Relaxed structures: I4/mmm ZrH2(101) on R-3c GaF3(10-11)

9 cells of ZrH2(101) on 4 of GaF3(10-11), with [1-1-1] along [1-210]; the film is strained by +4.3% and −4.4% in the plane and −0.1% along its normal. The learned potential PET-MAD placed the film on the substrate, for up to three pairs of terminations. DFT then relaxed up to 6 Å on each side of the interface, with the rest of the substrate held and the rest of the film rigid, and the same atoms of each slab alone.

The interface (120 F, 40 Ga, 72 H and 36 Zr atoms), relaxed in r2SCAN+rVV10:
268
Lattice="-9.6583 0 0 4.8291 -9.2223 0 0 0 46.08" pbc="T T F"
F -4.252 -7.886 7.021
F -1.838 -3.275 7.021
Ga -4.901 -8.053 8.588
F 0.066 -5.328 8.631
Ga -2.486 -3.442 8.588
F -7.178 -0.717 8.631
F 3.332 -9.146 8.727
F -3.911 -4.535 8.727
F -5.547 -6.488 9.244
F -3.132 -1.877 9.244
F 0.866 -8.636 9.853
F -6.378 -4.025 9.853
F -3.961 -8.574 10.042
F -1.547 -3.963 10.042
Ga -4.975 -4.98 10.32
Ga 0.102 -5.027 10.339
Ga -7.142 -0.416 10.339
Ga -2.561 -0.369 10.32
F 1.563 -6.059 10.793
F -3.381 -6.021 10.789
F -5.681 -1.448 10.793
F -0.966 -1.409 10.789
F -1.73 -8.126 11.217
F 0.684 -3.514 11.217
F 3.103 -8.184 11.302
F -4.14 -3.573 11.302
F -0.879 -5.784 11.73
F -8.122 -1.173 11.73
F -5.7 -5.75 11.886
F -3.285 -1.138 11.886
Ga -2.441 -6.714 12.285
Ga 2.42 -6.736 12.311
Ga -4.824 -2.125 12.311
Ga -0.027 -2.103 12.285
F -3.92 -7.772 12.755
F 0.89 -7.731 12.768
F -1.505 -3.16 12.755
F -6.353 -3.12 12.768
F -3.055 -5.256 13.287
F 1.747 -5.253 13.292
F -5.497 -0.642 13.292
F -0.64 -0.645 13.287
F -1.536 -7.395 13.832
F 3.293 -7.395 13.832
F -3.95 -2.784 13.832
F 0.879 -2.784 13.832
Ga -4.829 -8.404 14.286
Ga 0 -8.404 14.286
Ga -7.244 -3.793 14.286
Ga -2.415 -3.793 14.286
F -5.708 -4.802 14.74
F -0.879 -4.802 14.74
F -8.122 -0.191 14.74
F -3.293 -0.191 14.74
F -4.172 -6.935 15.282
F 0.657 -6.935 15.282
F -6.586 -2.324 15.282
F -1.757 -2.324 15.282
F -0.879 -9.069 15.825
F 3.951 -9.069 15.825
F -3.293 -4.458 15.825
F 1.536 -4.458 15.825
Ga -4.829 -5.466 16.279
Ga 0 -5.466 16.279
Ga -7.244 -0.855 16.279
Ga -2.415 -0.855 16.279
F -1.536 -6.475 16.733
F 3.293 -6.475 16.733
F -3.95 -1.864 16.733
F 0.879 -1.864 16.733
F -3.072 -8.609 17.276
F 1.757 -8.609 17.276
F -5.486 -3.998 17.276
F -0.657 -3.998 17.276
F -3.95 -6.131 17.818
F 0.879 -6.131 17.818
F -6.365 -1.52 17.818
F -1.536 -1.52 17.818
Ga -2.415 -7.14 18.272
Ga 2.415 -7.14 18.272
Ga -4.829 -2.529 18.272
Ga 0 -2.529 18.272
F -0.879 -8.149 18.726
F 3.951 -8.149 18.726
F -3.293 -3.538 18.726
F 1.536 -3.538 18.726
F -6.586 -5.671 19.269
F -1.757 -5.671 19.269
F -9.001 -1.06 19.269
F -4.172 -1.06 19.269
F -3.293 -7.804 19.811
F 1.536 -7.804 19.811
F -5.708 -3.193 19.811
F -0.879 -3.193 19.811
Ga -4.829 -8.813 20.265
Ga 0 -8.813 20.265
Ga -7.244 -4.202 20.265
Ga -2.415 -4.202 20.265
F -3.951 -5.211 20.719
F 0.879 -5.211 20.719
F -6.365 -0.6 20.719
F -1.536 -0.6 20.719
F -5.487 -7.344 21.262
F -0.657 -7.344 21.262
F -7.901 -2.733 21.262
F -3.072 -2.733 21.262
F -6.365 -4.867 21.805
F -1.536 -4.867 21.805
F -8.78 -0.256 21.805
F -3.95 -0.256 21.805
Ga -4.829 -5.875 22.259
Ga 0 -5.875 22.259
Ga -7.244 -1.264 22.259
Ga -2.415 -1.264 22.259
F -3.314 -6.877 22.711
F 1.577 -6.779 22.743
F -5.783 -2.392 22.704
F -0.884 -2.276 22.69
F -1.816 -8.994 23.223
F 3.037 -8.984 23.269
F -4.225 -4.432 23.308
F 0.644 -4.414 23.278
F -3.319 -1.994 23.736
F -5.69 -6.495 23.808
F -0.915 -6.539 23.767
F -8.136 -1.939 23.781
Ga -0.007 -2.937 24.225
Ga -2.44 -7.541 24.253
Ga 2.45 -7.45 24.276
Ga -4.87 -2.981 24.275
F 0.878 -8.416 24.539
F -1.561 -3.903 24.701
F -4.002 -8.461 24.781
F -5.474 -1.366 24.935
F -3.119 -6.076 25.237
F -6.336 -3.834 25.181
F -0.663 -1.448 25.15
F 1.932 -6.009 25.436
F -1.466 -8.288 25.729
F 3.305 -8.132 25.833
F -3.936 -3.597 25.832
F 0.784 -3.593 25.814
Ga -4.476 -0.202 26.01
Ga -2.411 -4.593 26.219
Ga -0.115 -0.047 26.227
F -3.024 -1.119 26.342
F -0.933 -5.775 26.427
F -8.107 -0.937 26.511
Ga 2.226 -4.512 26.605
F 0.748 -7.928 27.086
F -5.44 -1.137 27.341
F -1.672 -3.285 27.394
F -4.314 -8.138 27.617
F -6.114 -5.276 27.708
F -0.92 -0.933 27.712
Ga -0.838 -7.037 27.804
F -3.086 -5.426 27.77
F -7.325 -2.992 27.812
F 0.994 -5.306 27.865
Ga -7.062 -0.193 27.857
H -2.96 -1.15 29.189
H 3.611 -7.447 29.282
H -1.137 -4.387 29.311
H -4.385 -4.186 29.346
Zr -1.228 -2.361 29.27
H 0.527 -1.315 29.33
H -2.808 -7.362 29.471
H 0.497 -7.445 29.479
H -5.961 -1.264 29.554
H 2.072 -4.343 29.653
Zr -4.369 -8.529 29.903
Zr -5.951 -5.434 29.913
Zr -2.784 -5.394 29.943
Zr -7.604 -2.387 29.926
Zr 0.445 -5.4 30.005
Zr 2.069 -8.491 30.126
Zr -1.232 -8.418 30.088
Zr -4.345 -2.294 30.128
H -2.647 -3.372 30.531
H 0.325 -3.383 30.527
H -1.154 -0.515 30.488
H -4.379 -6.542 30.614
H 2.089 -6.509 30.671
H -5.962 -3.457 30.668
H -7.638 -0.403 30.746
H -4.401 -0.319 30.747
H -1.182 -6.476 30.769
H -4.402 -8.681 31.987
H -5.98 -5.564 32.021
H -2.782 -5.576 32.036
H -7.607 -2.501 32.02
H -1.149 -2.534 32.018
H 2.076 -8.667 32.1
H 0.451 -5.576 32.071
H -4.36 -2.498 32.106
H -1.17 -8.655 32.16
Zr -4.394 -6.707 32.745
Zr -2.732 -3.607 32.741
Zr 0.44 -3.599 32.72
Zr -1.156 -0.611 32.703
Zr -1.169 -6.673 32.791
Zr 2.076 -6.682 32.775
Zr -5.995 -3.616 32.771
Zr -7.63 -0.541 32.765
Zr -4.379 -0.534 32.81
H -4.365 -4.737 33.446
H 2.063 -4.723 33.445
H 0.453 -1.67 33.441
H 3.68 -7.852 33.452
H -2.779 -7.81 33.454
H 0.465 -7.79 33.472
H -1.142 -4.722 33.454
H -5.995 -1.656 33.464
H -2.755 -1.663 33.454
H -4.353 -6.96 34.827
H -1.133 -6.96 34.827
H 2.086 -6.96 34.827
H -5.963 -3.886 34.827
H -2.743 -3.886 34.827
H 0.476 -3.886 34.827
H -7.572 -0.812 34.827
H -4.353 -0.812 34.827
H -1.133 -0.812 34.827
Zr -2.727 -8.06 35.514
Zr 0.493 -8.06 35.514
Zr 3.712 -8.06 35.514
Zr -4.337 -4.986 35.514
Zr -1.117 -4.986 35.514
Zr 2.102 -4.986 35.514
Zr -5.946 -1.912 35.514
Zr -2.727 -1.912 35.514
Zr 0.493 -1.912 35.514
H -4.324 -9.189 36.27
H -1.104 -9.189 36.27
H 2.115 -9.189 36.27
H -5.933 -6.115 36.27
H -2.714 -6.115 36.27
H 0.506 -6.115 36.27
H -7.543 -3.041 36.27
H -4.324 -3.041 36.27
H -1.104 -3.041 36.27
H -2.658 -8.338 37.651
H 0.562 -8.338 37.651
H 3.781 -8.338 37.651
H -4.267 -5.264 37.651
H -1.048 -5.264 37.651
H 2.171 -5.264 37.651
H -5.877 -2.19 37.651
H -2.658 -2.19 37.651
H 0.562 -2.19 37.651
Zr -5.87 -6.382 38.298
Zr -2.651 -6.382 38.298
Zr 0.569 -6.382 38.298
Zr -7.48 -3.308 38.298
Zr -4.26 -3.308 38.298
Zr -1.041 -3.308 38.298
Zr -9.089 -0.234 38.298
Zr -5.87 -0.234 38.298
Zr -2.651 -0.234 38.298
H -4.257 -7.438 39.147
H -1.037 -7.438 39.147
H 2.182 -7.438 39.147
H -5.866 -4.364 39.147
H -2.647 -4.364 39.147
H 0.572 -4.364 39.147
H -7.476 -1.29 39.147
H -4.257 -1.29 39.147
H -1.037 -1.29 39.147

The strained slab of I4/mmm ZrH2(101) alone (72 H and 36 Zr atoms), relaxed in r2SCAN+rVV10:
108
Lattice="-9.6583 0 0 4.8291 -9.2223 0 0 0 23.04" pbc="T T F"
H -2.857 -7.334 6.521
H 0.362 -7.334 6.521
H 3.582 -7.334 6.521
H -4.467 -4.26 6.521
H -1.248 -4.26 6.521
H 1.972 -4.26 6.521
H -6.077 -1.186 6.521
H -2.857 -1.186 6.521
H 0.362 -1.186 6.521
Zr -4.47 -8.412 7.383
Zr -1.25 -8.412 7.383
Zr 1.969 -8.412 7.383
Zr -6.08 -5.338 7.383
Zr -2.86 -5.338 7.383
Zr 0.359 -5.338 7.383
Zr -7.689 -2.264 7.383
Zr -4.47 -2.264 7.383
Zr -1.25 -2.264 7.383
H -4.465 -6.453 8.02
H -1.245 -6.453 8.02
H 1.974 -6.453 8.02
H -6.074 -3.379 8.02
H -2.855 -3.379 8.02
H 0.365 -3.379 8.02
H -7.684 -0.305 8.02
H -4.465 -0.305 8.02
H -1.245 -0.305 8.02
H -4.441 -8.619 9.395
H -1.221 -8.619 9.395
H 1.998 -8.619 9.395
H -6.051 -5.545 9.395
H -2.831 -5.545 9.395
H 0.388 -5.545 9.395
H -7.66 -2.471 9.395
H -4.441 -2.471 9.395
H -1.221 -2.471 9.395
Zr -4.435 -6.671 10.144
Zr -1.215 -6.672 10.144
Zr 2.004 -6.671 10.144
Zr -6.044 -3.597 10.144
Zr -2.825 -3.598 10.144
Zr 0.395 -3.598 10.144
Zr -7.654 -0.523 10.144
Zr -4.434 -0.523 10.144
Zr -1.215 -0.523 10.144
H -2.815 -7.796 10.832
H 0.405 -7.796 10.832
H 3.624 -7.796 10.832
H -4.425 -4.721 10.832
H -1.205 -4.722 10.832
H 2.014 -4.721 10.832
H -6.034 -1.647 10.832
H -2.815 -1.647 10.832
H 0.404 -1.647 10.832
H -4.395 -6.964 12.2
H -1.175 -6.964 12.2
H 2.044 -6.964 12.2
H -6.005 -3.889 12.2
H -2.785 -3.889 12.2
H 0.434 -3.889 12.2
H -7.614 -0.815 12.2
H -4.395 -0.815 12.2
H -1.175 -0.815 12.2
Zr -2.769 -8.063 12.888
Zr 0.451 -8.063 12.888
Zr 3.67 -8.063 12.888
Zr -4.379 -4.989 12.888
Zr -1.159 -4.989 12.888
Zr 2.06 -4.989 12.888
Zr -5.988 -1.915 12.888
Zr -2.769 -1.915 12.888
Zr 0.451 -1.915 12.888
H -4.365 -9.193 13.644
H -1.146 -9.193 13.644
H 2.073 -9.193 13.644
H -5.975 -6.119 13.644
H -2.756 -6.119 13.644
H 0.464 -6.119 13.644
H -7.585 -3.045 13.644
H -4.365 -3.045 13.644
H -1.146 -3.045 13.644
H -2.7 -8.341 15.024
H 0.52 -8.341 15.024
H 3.739 -8.341 15.024
H -4.309 -5.267 15.024
H -1.09 -5.267 15.024
H 2.13 -5.267 15.024
H -5.919 -2.193 15.024
H -2.7 -2.193 15.024
H 0.52 -2.193 15.024
Zr -5.912 -6.385 15.671
Zr -2.692 -6.385 15.671
Zr 0.527 -6.385 15.671
Zr -7.521 -3.311 15.671
Zr -4.302 -3.311 15.671
Zr -1.083 -3.311 15.671
Zr -9.131 -0.237 15.671
Zr -5.912 -0.237 15.671
Zr -2.692 -0.237 15.671
H -4.299 -7.442 16.521
H -1.079 -7.442 16.521
H 2.14 -7.442 16.521
H -5.908 -4.368 16.521
H -2.689 -4.368 16.521
H 0.531 -4.368 16.521
H -7.518 -1.294 16.521
H -4.298 -1.294 16.521
H -1.079 -1.294 16.521

The interface (120 F, 40 Ga, 72 H and 36 Zr atoms), relaxed in r2SCAN+rVV10:
268
Lattice="-9.6583 0 0 4.8291 -9.2223 0 0 0 46.08" pbc="T T F"
F -4.272 -7.908 6.838
F -1.858 -3.296 6.838
Ga -4.903 -8.059 8.42
Ga -2.488 -3.448 8.42
F 0.061 -5.34 8.471
F -7.183 -0.729 8.471
F 3.32 -9.149 8.563
F -3.924 -4.538 8.563
F -5.539 -6.493 9.073
F -3.124 -1.882 9.073
F 0.861 -8.65 9.682
F -6.382 -4.039 9.682
F -3.96 -8.578 9.872
F -1.546 -3.967 9.872
Ga -4.978 -4.985 10.159
Ga 0.098 -5.039 10.176
Ga -7.145 -0.428 10.176
Ga -2.564 -0.374 10.159
F 1.568 -6.063 10.623
F -3.382 -6.032 10.623
F -5.675 -1.452 10.623
F -0.968 -1.421 10.623
F 3.1 -8.181 11.136
F -1.729 -8.139 11.056
F -4.144 -3.57 11.136
F 0.685 -3.528 11.056
F -0.883 -5.788 11.569
F -8.127 -1.177 11.569
F -5.698 -5.756 11.732
F -3.283 -1.145 11.732
Ga -2.445 -6.722 12.124
Ga -0.03 -2.111 12.124
Ga 2.42 -6.738 12.151
Ga -4.824 -2.127 12.151
F -3.921 -7.783 12.592
F 0.883 -7.734 12.602
F -1.506 -3.172 12.592
F -6.36 -3.123 12.602
F -3.048 -5.26 13.127
F 1.755 -5.25 13.128
F -5.489 -0.639 13.128
F -0.634 -0.649 13.127
F -1.536 -7.395 13.674
F 3.293 -7.395 13.674
F -3.95 -2.784 13.674
F 0.879 -2.784 13.674
Ga -4.829 -8.404 14.128
Ga 0 -8.404 14.128
Ga -7.244 -3.793 14.128
Ga -2.415 -3.793 14.128
F -5.708 -4.802 14.582
F -0.879 -4.802 14.582
F -8.122 -0.191 14.582
F -3.293 -0.191 14.582
F -4.172 -6.935 15.125
F 0.657 -6.935 15.125
F -6.586 -2.324 15.125
F -1.757 -2.324 15.125
F -0.879 -9.069 15.668
F 3.951 -9.069 15.668
F -3.293 -4.458 15.668
F 1.536 -4.458 15.668
Ga -4.829 -5.466 16.121
Ga 0 -5.466 16.121
Ga -7.244 -0.855 16.121
Ga -2.415 -0.855 16.121
F -1.536 -6.475 16.575
F 3.293 -6.475 16.575
F -3.95 -1.864 16.575
F 0.879 -1.864 16.575
F -3.072 -8.609 17.118
F 1.757 -8.609 17.118
F -5.486 -3.998 17.118
F -0.657 -3.998 17.118
F -3.95 -6.131 17.661
F 0.879 -6.131 17.661
F -6.365 -1.52 17.661
F -1.536 -1.52 17.661
Ga -2.415 -7.14 18.115
Ga 2.415 -7.14 18.115
Ga -4.829 -2.529 18.115
Ga 0 -2.529 18.115
F -0.879 -8.149 18.569
F 3.951 -8.149 18.569
F -3.293 -3.538 18.569
F 1.536 -3.538 18.569
F -6.586 -5.671 19.111
F -1.757 -5.671 19.111
F -9.001 -1.06 19.111
F -4.172 -1.06 19.111
F -3.293 -7.804 19.654
F 1.536 -7.804 19.654
F -5.708 -3.193 19.654
F -0.879 -3.193 19.654
Ga -4.829 -8.813 20.108
Ga 0 -8.813 20.108
Ga -7.244 -4.202 20.108
Ga -2.415 -4.202 20.108
F -3.951 -5.211 20.562
F 0.879 -5.211 20.562
F -6.365 -0.6 20.562
F -1.536 -0.6 20.562
F -5.487 -7.344 21.104
F -0.657 -7.344 21.104
F -7.901 -2.733 21.104
F -3.072 -2.733 21.104
F -6.365 -4.867 21.647
F -1.536 -4.867 21.647
F -8.78 -0.256 21.647
F -3.95 -0.256 21.647
Ga -4.829 -5.875 22.101
Ga 0 -5.875 22.101
Ga -7.244 -1.264 22.101
Ga -2.415 -1.264 22.101
F -5.699 -2.242 22.483
F -3.298 -6.891 22.569
F 1.506 -6.879 22.568
F -0.899 -2.247 22.684
F -1.758 -9.033 23.093
F 3.033 -9.007 23.111
F -4.17 -4.399 23.106
F 0.568 -4.403 23.152
F -5.749 -6.539 23.61
F -0.917 -6.518 23.629
F -8.153 -1.907 23.645
F -3.315 -1.906 23.609
Ga -4.868 -2.871 24.035
Ga -2.375 -7.593 24.095
Ga 2.388 -7.533 24.101
Ga 0.013 -2.935 24.209
F -6.393 -3.921 24.337
F -3.983 -8.492 24.546
F 0.887 -8.479 24.675
F -1.622 -3.774 24.719
F -3.238 -6.185 25.033
F -5.428 -1.377 25.038
F 1.74 -6.085 25.136
F -0.649 -1.491 25.313
F -1.437 -8.234 25.625
F 3.273 -8.195 25.618
F -3.996 -3.464 25.6
F 0.979 -3.633 25.665
Ga -2.705 -4.708 25.949
Ga -6.976 -4.695 25.978
Ga -4.861 -9.128 26.06
F -1.087 -5.629 26.213
Ga -4.729 -0.047 26.233
F -5.488 -5.621 26.289
F -8.072 -0.801 26.342
F -6.394 -3.051 26.695
F -3.258 -0.887 26.784
F 0.476 -7.771 27.546
F -4.959 -8.428 27.724
F -3.246 -4.811 27.682
Ga -7.458 -1.929 27.737
F -5.711 -0.881 27.728
F 2.073 -4.995 27.755
Ga -0.604 -6.134 27.963
F -2.02 -7.558 28.084
F -0.806 -2.28 28.537
H -5.465 -3.629 29.229
H 2.586 -6.853 29.274
H -3.924 -6.734 29.408
H -3.825 -0.611 29.392
H 0.875 -3.722 29.517
H -2.231 -3.739 29.552
H -7.2 -0.566 29.594
H -0.66 -0.498 29.658
H -0.634 -6.814 29.95
Zr -3.868 -4.762 29.937
Zr 2.528 -4.833 29.867
Zr -5.482 -7.854 30.043
Zr -2.219 -1.72 30.01
Zr 1.026 -7.889 30.109
Zr -5.486 -1.689 30.051
Zr 0.901 -1.745 30.077
Zr -2.333 -7.83 30.161
Zr -0.636 -4.835 30.289
H -0.654 -8.947 30.74
H -5.507 -5.834 30.686
H -7.094 -2.84 30.735
H -3.879 -2.79 30.722
H -3.907 -8.966 30.814
H 2.59 -8.992 30.788
H -2.327 -5.853 30.789
H 1.032 -5.914 30.78
H -0.678 -2.81 30.903
H 0.975 -7.995 32.15
H 4.178 -8.004 32.125
H -7.075 -4.922 32.066
H -3.887 -4.912 32.079
H -5.486 -1.86 32.104
H -2.261 -1.854 32.107
H -2.261 -7.997 32.224
H 0.967 -1.86 32.182
H -0.648 -4.948 32.31
Zr -5.478 -6.032 32.824
Zr -7.084 -2.985 32.844
Zr -3.876 -2.973 32.84
Zr -3.866 -9.109 32.896
Zr -0.643 -9.12 32.872
Zr 2.58 -9.116 32.871
Zr -2.291 -6.02 32.915
Zr 0.997 -6.031 32.895
Zr -0.645 -2.939 32.915
H -5.468 -4.086 33.545
H -3.888 -7.151 33.574
H 2.603 -7.16 33.564
H -0.635 -7.149 33.566
H -2.267 -4.064 33.577
H 0.981 -4.078 33.576
H -7.073 -1.024 33.565
H -3.856 -1.02 33.561
H -0.643 -0.993 33.571
H -5.441 -6.314 34.94
H -2.221 -6.314 34.94
H 0.998 -6.314 34.94
H -7.051 -3.24 34.94
H -3.831 -3.24 34.94
H -0.612 -3.24 34.94
H -8.66 -0.166 34.94
H -5.441 -0.166 34.94
H -2.221 -0.166 34.94
Zr -3.815 -7.414 35.628
Zr -0.595 -7.414 35.628
Zr 2.624 -7.414 35.628
Zr -5.425 -4.34 35.628
Zr -2.205 -4.34 35.628
Zr 1.014 -4.34 35.628
Zr -7.034 -1.265 35.628
Zr -3.815 -1.265 35.628
Zr -0.595 -1.265 35.628
H -2.192 -8.543 36.384
H 1.027 -8.543 36.384
H 4.247 -8.543 36.384
H -3.802 -5.469 36.384
H -0.582 -5.469 36.384
H 2.637 -5.469 36.384
H -5.412 -2.395 36.384
H -2.192 -2.395 36.384
H 1.027 -2.395 36.384
H -3.746 -7.691 37.764
H -0.526 -7.691 37.764
H 2.693 -7.691 37.764
H -5.355 -4.617 37.764
H -2.136 -4.617 37.764
H 1.083 -4.617 37.764
H -6.965 -1.543 37.764
H -3.746 -1.543 37.764
H -0.526 -1.543 37.764
Zr -2.129 -8.81 38.411
Zr 1.091 -8.81 38.411
Zr 4.31 -8.81 38.411
Zr -3.738 -5.736 38.411
Zr -0.519 -5.736 38.411
Zr 2.7 -5.736 38.411
Zr -5.348 -2.661 38.411
Zr -2.129 -2.661 38.411
Zr 1.091 -2.661 38.411
H -5.345 -6.792 39.261
H -2.125 -6.792 39.261
H 1.094 -6.792 39.261
H -6.954 -3.718 39.261
H -3.735 -3.718 39.261
H -0.516 -3.718 39.261
H -8.564 -0.644 39.261
H -5.345 -0.644 39.261
H -2.125 -0.644 39.261

The interface (120 F, 40 Ga, 72 H and 36 Zr atoms), relaxed in r2SCAN+rVV10:
268
Lattice="-9.6583 0 0 4.8291 -9.2223 0 0 0 46.08" pbc="T T F"
F -4.121 -8.616 6.597
F -1.706 -4.005 6.597
Ga -4.361 -8.517 8.3
Ga -1.946 -3.905 8.3
F -3.633 -4.619 8.638
F -1.218 -0.008 8.638
F -4.966 -6.906 9.023
F -2.551 -2.295 9.023
F -2.644 -8.153 9.085
F -1.219 -5.62 9.145
F -0.229 -3.541 9.085
F -8.463 -1.009 9.145
F 0.95 -9.068 9.304
F -6.294 -4.457 9.304
Ga -4.852 -5.183 9.993
Ga -2.437 -0.572 9.993
Ga 0.057 -4.956 10.295
Ga -7.187 -0.345 10.295
F 1.408 -6.141 10.537
F -5.835 -1.53 10.537
F -3.324 -6.056 10.75
F -0.909 -1.445 10.75
F 2.961 -8.263 11.088
F -4.283 -3.652 11.088
F -1.655 -8.174 11.322
F 0.76 -3.563 11.322
F -5.76 -5.849 11.556
F -3.345 -1.238 11.556
F -0.925 -5.623 11.743
F -8.168 -1.012 11.743
Ga 2.419 -6.798 12.118
Ga -4.824 -2.187 12.118
Ga -2.431 -6.694 12.23
Ga -0.017 -2.083 12.23
F -3.941 -7.77 12.638
F 0.859 -7.695 12.642
F -1.527 -3.159 12.638
F -6.384 -3.084 12.642
F 1.831 -5.272 13.106
F -5.413 -0.661 13.106
F -3.111 -5.254 13.216
F -0.696 -0.643 13.216
F -1.536 -7.395 13.714
F 3.293 -7.395 13.714
F -3.95 -2.784 13.714
F 0.879 -2.784 13.714
Ga -4.829 -8.404 14.168
Ga 0 -8.404 14.168
Ga -7.244 -3.793 14.168
Ga -2.415 -3.793 14.168
F -5.708 -4.802 14.622
F -0.879 -4.802 14.622
F -8.122 -0.191 14.622
F -3.293 -0.191 14.622
F -4.172 -6.935 15.164
F 0.657 -6.935 15.164
F -6.586 -2.324 15.164
F -1.757 -2.324 15.164
F -0.879 -9.069 15.707
F 3.951 -9.069 15.707
F -3.293 -4.458 15.707
F 1.536 -4.458 15.707
Ga -4.829 -5.466 16.161
Ga 0 -5.466 16.161
Ga -7.244 -0.855 16.161
Ga -2.415 -0.855 16.161
F -1.536 -6.475 16.615
F 3.293 -6.475 16.615
F -3.95 -1.864 16.615
F 0.879 -1.864 16.615
F -3.072 -8.609 17.157
F 1.757 -8.609 17.157
F -5.486 -3.998 17.157
F -0.657 -3.998 17.157
F -3.95 -6.131 17.7
F 0.879 -6.131 17.7
F -6.365 -1.52 17.7
F -1.536 -1.52 17.7
Ga -2.415 -7.14 18.154
Ga 2.415 -7.14 18.154
Ga -4.829 -2.529 18.154
Ga 0 -2.529 18.154
F -0.879 -8.149 18.608
F 3.951 -8.149 18.608
F -3.293 -3.538 18.608
F 1.536 -3.538 18.608
F -6.586 -5.671 19.151
F -1.757 -5.671 19.151
F -9.001 -1.06 19.151
F -4.172 -1.06 19.151
F -3.293 -7.804 19.693
F 1.536 -7.804 19.693
F -5.708 -3.193 19.693
F -0.879 -3.193 19.693
Ga -4.829 -8.813 20.147
Ga 0 -8.813 20.147
Ga -7.244 -4.202 20.147
Ga -2.415 -4.202 20.147
F -3.951 -5.211 20.601
F 0.879 -5.211 20.601
F -6.365 -0.6 20.601
F -1.536 -0.6 20.601
F -5.487 -7.344 21.144
F -0.657 -7.344 21.144
F -7.901 -2.733 21.144
F -3.072 -2.733 21.144
F -6.365 -4.867 21.687
F -1.536 -4.867 21.687
F -8.78 -0.256 21.687
F -3.95 -0.256 21.687
Ga -4.829 -5.875 22.141
Ga 0 -5.875 22.141
Ga -7.244 -1.264 22.141
Ga -2.415 -1.264 22.141
F 1.54 -6.814 22.649
F -5.74 -2.33 22.569
F -0.897 -2.283 22.615
F -3.352 -6.924 22.662
F -1.795 -9.032 23.124
F 3.076 -9.018 23.136
F -4.145 -4.434 23.134
F 0.579 -4.404 23.189
F -0.985 -6.54 23.649
F -3.309 -1.971 23.638
F -5.725 -6.539 23.679
F -8.126 -1.945 23.669
Ga -4.838 -2.979 24.103
Ga -2.465 -7.644 24.198
Ga 2.438 -7.553 24.158
Ga -0.012 -2.889 24.154
F 0.889 -8.526 24.464
F -6.297 -4.098 24.612
F -1.556 -3.866 24.748
F -4.038 -8.475 24.787
F -5.513 -1.512 25.001
F -0.695 -1.454 25.141
F -3.211 -6.186 25.204
F 1.833 -6.082 25.269
F -1.411 -8.329 25.601
F 3.251 -8.192 25.75
F -3.978 -3.676 25.656
F 0.864 -3.611 25.668
Ga -4.648 -0.153 26.009
Ga -2.501 -4.743 26.052
Ga -7.264 -4.549 26.169
F -0.988 -5.777 26.449
F -3.195 -1.1 26.366
F -8.181 -0.899 26.384
Ga -0.208 -0.078 26.363
F -6.571 -2.995 26.881
F 0.777 -7.821 26.984
F -6.599 -5.367 27.641
F -5.475 -0.853 27.592
F -4.68 -8.089 27.766
F -2.984 -4.691 27.79
F -0.938 -1.208 27.765
Ga -7.296 -1.542 27.895
F -1.895 -7.693 28.032
Ga -0.223 -6.606 27.991
F 0.522 -4.638 27.982
H 3.09 -8.757 29.348
H -3.24 -2.663 29.28
H -4.766 -5.816 29.361
H 0.033 -8.898 29.539
H -1.583 -5.739 29.509
H 0.13 -2.705 29.509
H -6.395 -2.798 29.613
H -3.203 -8.979 29.685
H 1.685 -5.872 29.653
Zr -1.55 -1.563 29.852
Zr -4.84 -7.808 30.008
Zr -3.166 -4.622 30.044
Zr -1.611 -7.776 30.14
Zr -6.346 -4.795 30.134
Zr 0.054 -4.677 30.102
Zr -4.808 -1.638 30.147
Zr 1.554 -7.791 30.237
Zr -7.997 -1.675 30.391
H -3.243 -6.667 30.744
H -1.578 -3.523 30.732
H 3.246 -6.74 30.827
H -4.787 -3.613 30.813
H -3.169 -0.576 30.797
H -0.035 -0.532 30.766
H -0.039 -6.653 30.928
H 1.67 -3.692 30.864
H -6.396 -0.521 30.887
H -4.851 -7.654 32.144
H -3.23 -4.558 32.148
H -1.629 -1.49 32.102
H -1.657 -7.639 32.236
H 1.572 -7.638 32.237
H -6.447 -4.591 32.196
H -0.025 -4.569 32.206
H -4.839 -1.5 32.192
H -8.085 -1.499 32.417
Zr -3.274 -6.517 32.897
Zr -0.058 -6.524 32.947
Zr 3.211 -6.542 32.928
Zr -4.848 -3.463 32.912
Zr -1.639 -3.43 32.87
Zr -3.237 -0.396 32.916
Zr -0.064 -0.373 32.923
Zr 1.581 -3.503 32.981
Zr -6.462 -0.387 32.976
H -3.277 -8.479 33.617
H -0.026 -8.488 33.629
H 3.163 -8.489 33.621
H 1.571 -5.459 33.627
H -4.869 -5.411 33.615
H -1.674 -5.387 33.608
H -6.468 -2.361 33.638
H -3.254 -2.349 33.603
H -0.055 -2.342 33.62
H -3.307 -6.259 34.992
H -0.087 -6.259 34.992
H 3.132 -6.259 34.992
H -4.916 -3.185 34.992
H -1.697 -3.185 34.992
H 1.523 -3.185 34.992
H -6.526 -0.111 34.992
H -3.307 -0.111 34.992
H -0.087 -0.111 34.992
Zr -3.323 -8.233 35.68
Zr -0.103 -8.233 35.68
Zr 3.116 -8.233 35.68
Zr -4.933 -5.159 35.68
Zr -1.713 -5.159 35.68
Zr 1.506 -5.159 35.68
Zr -6.542 -2.085 35.68
Zr -3.323 -2.085 35.68
Zr -0.104 -2.085 35.68
H -4.946 -7.104 36.436
H -1.726 -7.104 36.436
H 1.493 -7.104 36.436
H -6.555 -4.03 36.436
H -3.336 -4.03 36.436
H -0.116 -4.03 36.436
H -8.165 -0.956 36.436
H -4.946 -0.956 36.436
H -1.726 -0.956 36.436
H -3.392 -7.955 37.817
H -0.173 -7.955 37.817
H 3.047 -7.955 37.817
H -5.002 -4.881 37.817
H -1.782 -4.881 37.817
H 1.437 -4.881 37.817
H -6.612 -1.807 37.817
H -3.392 -1.807 37.817
H -0.173 -1.807 37.817
Zr -5.009 -6.837 38.464
Zr -1.79 -6.837 38.464
Zr 1.43 -6.837 38.464
Zr -6.619 -3.763 38.464
Zr -3.399 -3.763 38.464
Zr -0.18 -3.763 38.464
Zr -8.228 -0.689 38.464
Zr -5.009 -0.689 38.464
Zr -1.79 -0.689 38.464
H -5.013 -8.855 39.313
H -1.793 -8.855 39.313
H 1.426 -8.855 39.313
H -6.622 -5.781 39.313
H -3.403 -5.781 39.313
H -0.183 -5.781 39.313
H -8.232 -2.707 39.313
H -5.013 -2.707 39.313
H -1.793 -2.707 39.313
